Relaxed structures: Fm-3m LaSb(100) on Fm-3m Cu(110)

5 cells of LaSb(100) on 12 of Cu(110), with [031] along [3-3-4]; the film is strained by +3.6% and −2.4% in the plane and +0.1% along its normal. The learned potential PET-MAD placed the film on the substrate, for up to three pairs of terminations. DFT then relaxed up to 6 Å on each side of the interface, with the rest of the substrate held and the rest of the film rigid, and the same atoms of each slab alone.

The interface (120 Cu, 20 La and 20 Sb atoms), relaxed in r2SCAN+rVV10:
160
Lattice="7.5718 7.1388 0 -7.5718 7.1388 0 0 0 38.4" pbc="T T F"
Cu -1.258 1.783 7.616
Cu 1.265 1.783 7.616
Cu -3.782 5.352 7.616
Cu -1.258 5.352 7.616
Cu 1.265 5.352 7.616
Cu 3.789 5.352 7.616
Cu -3.782 8.921 7.616
Cu -1.258 8.921 7.616
Cu 1.265 8.921 7.616
Cu 3.789 8.921 7.616
Cu -1.258 12.491 7.616
Cu 1.265 12.491 7.616
Cu -2.52 3.568 8.751
Cu 0.004 3.568 8.751
Cu 2.528 3.568 8.751
Cu -7.568 7.137 8.751
Cu -5.044 7.137 8.751
Cu -2.52 7.137 8.751
Cu 0.004 7.137 8.751
Cu 2.528 7.137 8.751
Cu 5.052 7.137 8.751
Cu -2.52 10.706 8.751
Cu 0.004 10.706 8.751
Cu 2.528 10.706 8.751
Cu -1.257 1.785 10.048
Cu 1.267 1.785 10.048
Cu -3.781 5.354 10.048
Cu -1.257 5.354 10.048
Cu 1.267 5.354 10.048
Cu 3.791 5.354 10.048
Cu -3.781 8.924 10.048
Cu -1.257 8.924 10.048
Cu 1.267 8.924 10.048
Cu 3.791 8.924 10.048
Cu -1.257 12.493 10.048
Cu 1.267 12.493 10.048
Cu 0.001 0 11.283
Cu -2.523 3.569 11.283
Cu 0.001 3.569 11.283
Cu 2.525 3.569 11.283
Cu -5.046 7.139 11.283
Cu -2.523 7.139 11.283
Cu 0.001 7.139 11.283
Cu 2.525 7.139 11.283
Cu 5.049 7.139 11.283
Cu -2.523 10.708 11.283
Cu 0.001 10.708 11.283
Cu 2.525 10.708 11.283
Cu -1.262 1.785 12.522
Cu 1.262 1.785 12.522
Cu -3.786 5.354 12.522
Cu -1.262 5.354 12.522
Cu 1.262 5.354 12.522
Cu 3.786 5.354 12.522
Cu -3.786 8.924 12.522
Cu -1.262 8.924 12.522
Cu 1.262 8.924 12.522
Cu 3.786 8.924 12.522
Cu -1.262 12.493 12.522
Cu 1.262 12.493 12.522
Cu 2.525 10.707 13.734
Cu -0.001 0.001 13.799
Cu -2.515 3.566 13.76
Cu 0.012 3.568 13.786
Cu 2.517 3.577 13.797
Cu -5.051 7.149 13.782
Cu -0.002 7.143 13.767
Cu 2.529 7.131 13.771
Cu 5.061 7.127 13.782
Cu -2.534 7.152 13.76
Cu -2.531 10.716 13.791
Cu -0.004 10.71 13.774
Cu -1.239 1.782 15.047
Cu -3.789 5.353 14.992
Cu -1.253 5.365 14.993
Cu -3.808 8.943 15.048
Cu -1.284 8.939 15.023
Cu 1.257 8.906 14.995
Cu 3.816 8.917 14.985
Cu 1.25 12.492 15.018
Cu 1.262 1.784 15.066
Cu 1.271 5.386 15.054
Cu 3.791 5.356 15.056
Cu -1.261 12.478 15.056
Cu -2.561 7.139 16.222
Cu 2.515 10.68 16.151
Cu -2.465 3.586 16.251
Cu 0.051 3.607 16.289
Cu 2.523 3.6 16.341
Cu -5.087 7.127 16.303
Cu 5.089 7.133 16.305
Cu -0.025 7.178 16.282
Cu 2.582 7.171 16.274
Cu -2.565 10.715 16.335
Cu -0.024 10.673 16.295
Cu -0.002 14.255 16.347
Cu -1.223 5.407 17.446
Cu -3.817 5.295 17.464
Cu -1.36 8.919 17.548
Cu 1.253 8.87 17.492
Cu 3.892 8.986 17.457
Cu 1.224 12.421 17.522
Cu -1.169 1.828 17.598
Cu 1.249 1.794 17.64
Cu 3.806 5.407 17.628
Cu 1.314 5.555 17.636
Cu -3.838 8.859 17.602
Cu -1.281 12.426 17.654
Cu 2.498 10.639 18.51
Cu -2.539 6.981 18.636
Cu -0.005 3.791 18.72
Cu -2.52 3.589 18.754
Cu 2.431 3.625 18.774
Cu -5.027 7.032 18.775
Cu 5.186 7.209 18.766
Cu 2.702 7.351 18.769
Cu -2.657 10.636 18.833
Cu -0.017 10.613 18.786
Cu 0.075 14.169 18.838
Cu -0.07 7.293 18.865
Sb -1.535 5.083 20.676
La -0.048 2.13 21.034
Sb 0.032 9.222 20.955
Sb -6.044 6.533 21.091
Sb 4.384 7.886 21.073
La -1.456 12.26 21.083
Sb 3.192 3.607 21.16
La 1.519 6.283 21.187
La -3.007 7.97 21.187
La 2.957 10.777 21.162
Sb -0.014 2.207 24.293
La -1.517 5.038 24.302
La -6.066 6.49 24.329
La 4.543 7.899 24.318
La 0.004 9.328 24.302
Sb 3.033 10.767 24.343
Sb -1.494 12.188 24.329
La 3.044 3.617 24.355
Sb 1.495 6.46 24.362
Sb -3.015 7.889 24.361
La 0.009 2.195 27.594
Sb 3.022 3.618 27.559
Sb -1.521 5.046 27.559
Sb -6.064 6.474 27.559
La 1.523 6.478 27.594
La -3.02 7.906 27.594
Sb 4.536 7.902 27.559
Sb -0.007 9.329 27.559
La 3.037 10.761 27.594
La -1.506 12.189 27.594
La 3.032 3.624 30.717
La -1.511 5.052 30.717
La -6.054 6.479 30.717
La 4.546 7.907 30.717
La 0.003 9.335 30.717
Sb -0.001 2.195 30.876
Sb 1.514 6.478 30.876
Sb -3.03 7.906 30.876
Sb 3.028 10.761 30.876
Sb -1.515 12.189 30.876

The strained slab of Fm-3m LaSb(100) alone (20 La and 20 Sb atoms), relaxed in r2SCAN+rVV10:
40
Lattice="7.5718 7.1388 0 -7.5718 7.1388 0 0 0 23.04" pbc="T T F"
Sb 3.037 3.646 6.592
Sb -1.506 5.073 6.592
Sb -6.049 6.501 6.592
Sb 4.551 7.929 6.592
Sb 0.008 9.357 6.592
La 0.01 2.219 6.726
La 1.525 6.502 6.726
La -3.018 7.93 6.726
La 3.039 10.785 6.726
La -1.504 12.213 6.726
Sb 0.009 2.214 9.905
La 3.039 3.643 9.864
La -1.504 5.07 9.864
La -6.047 6.498 9.864
Sb 1.524 6.497 9.905
Sb -3.019 7.925 9.905
La 4.554 7.926 9.864
La 0.011 9.354 9.864
Sb 3.038 10.781 9.905
Sb -1.505 12.209 9.905
Sb 3.031 3.634 13.127
Sb -1.512 5.062 13.127
Sb -6.055 6.49 13.127
Sb 4.545 7.918 13.127
Sb 0.002 9.345 13.127
La 0.018 2.21 13.163
La 1.532 6.494 13.163
La -3.011 7.921 13.163
La 3.046 10.777 13.163
La -1.497 12.205 13.163
La 3.041 3.64 16.286
La -1.502 5.067 16.286
La -6.045 6.495 16.286
La 4.555 7.923 16.286
La 0.012 9.351 16.286
Sb 0.008 2.211 16.444
Sb 1.523 6.494 16.444
Sb -3.02 7.921 16.444
Sb 3.037 10.777 16.444
Sb -1.506 12.205 16.444
